Relaxed structures: TiCr6P4

One point defect at a time was put into TiCr6P4: P vacancy (9-fold site); H interstitial. The perfect cell has 33 atoms. Its lattice was held, and the atoms relaxed.

A neutral P vacancy (9-fold site) in TiCr6P4 (P-6m2), 33-atom cell, spin-polarized, relaxed in PBEsol:
32
Lattice="7.0155 0 0 -3.5078 6.0756 0 0 0 9.1125" pbc="T T T"
Cr 4.891 2.888 0.014
Ti 3.505 5.946 0
Cr 0.026 2.551 1.081
Cr -1.255 4.824 1.111
P 1.807 1.067 1.423
P 5.158 1.09 1.523
P 3.511 3.915 1.584
Cr 1.447 4.887 1.565
Ti 0.2 0.132 3.044
Cr 3.332 0.373 2.977
Cr 1.993 2.701 3.02
Cr 4.9 2.813 2.986
P -0.132 3.965 2.955
Cr 1.423 4.87 4.303
P 5.119 1.055 4.442
P 3.506 3.912 4.478
P 1.874 1.067 4.694
Cr -0.003 2.449 4.737
Cr -1.392 4.86 4.74
Cr 4.987 2.802 6.03
Cr 3.647 0.438 6.131
Cr 2.187 2.92 6.1
Ti 3.245 5.991 6.066
P 0.201 4.165 6.185
P 1.869 1.092 7.532
P 3.502 3.944 7.567
Cr -1.443 4.868 7.6
P 5.174 1.056 7.664
Cr -0.016 2.421 7.702
Cr 1.239 4.779 8.128
Cr 3.492 0.464 9.098
Cr 2.158 2.848 9.079

A neutral H interstitial in TiCr6P4 (P-6m2), 33-atom cell, spin-polarized, relaxed in PBEsol:
{"group": "P3m1", "cell": {"a": 7.016, "c": 9.112}, "sites": [["Cr", "3d", 0.2578, 0.1289, 0.9979], ["Cr", "3d", 0.2579, 0.129, 0.6636], ["Cr", "3d", 0.2643, 0.1321, 0.3328], ["Cr", "3d", 0.5297, 0.0594, 0.8311], ["Cr", "3d", 0.5301, 0.0602, 0.4999], ["Cr", "3d", 0.5301, 0.0603, 0.1635], ["H", "1a", 0, 0, 0.2874], ["P", "1c", "2/3", "1/3", 0.3318], ["P", "1c", "2/3", "1/3", 0.6655], ["P", "1c", "2/3", "1/3", 0.9973], ["P", "3d", 0.155, 0.3099, 0.8308], ["P", "3d", 0.157, 0.314, 0.4978], ["P", "3d", 0.1583, 0.3167, 0.163], ["Ti", "1b", "1/3", "2/3", 0.3299], ["Ti", "1b", "1/3", "2/3", 0.6632], ["Ti", "1b", "1/3", "2/3", 0.9944]]}
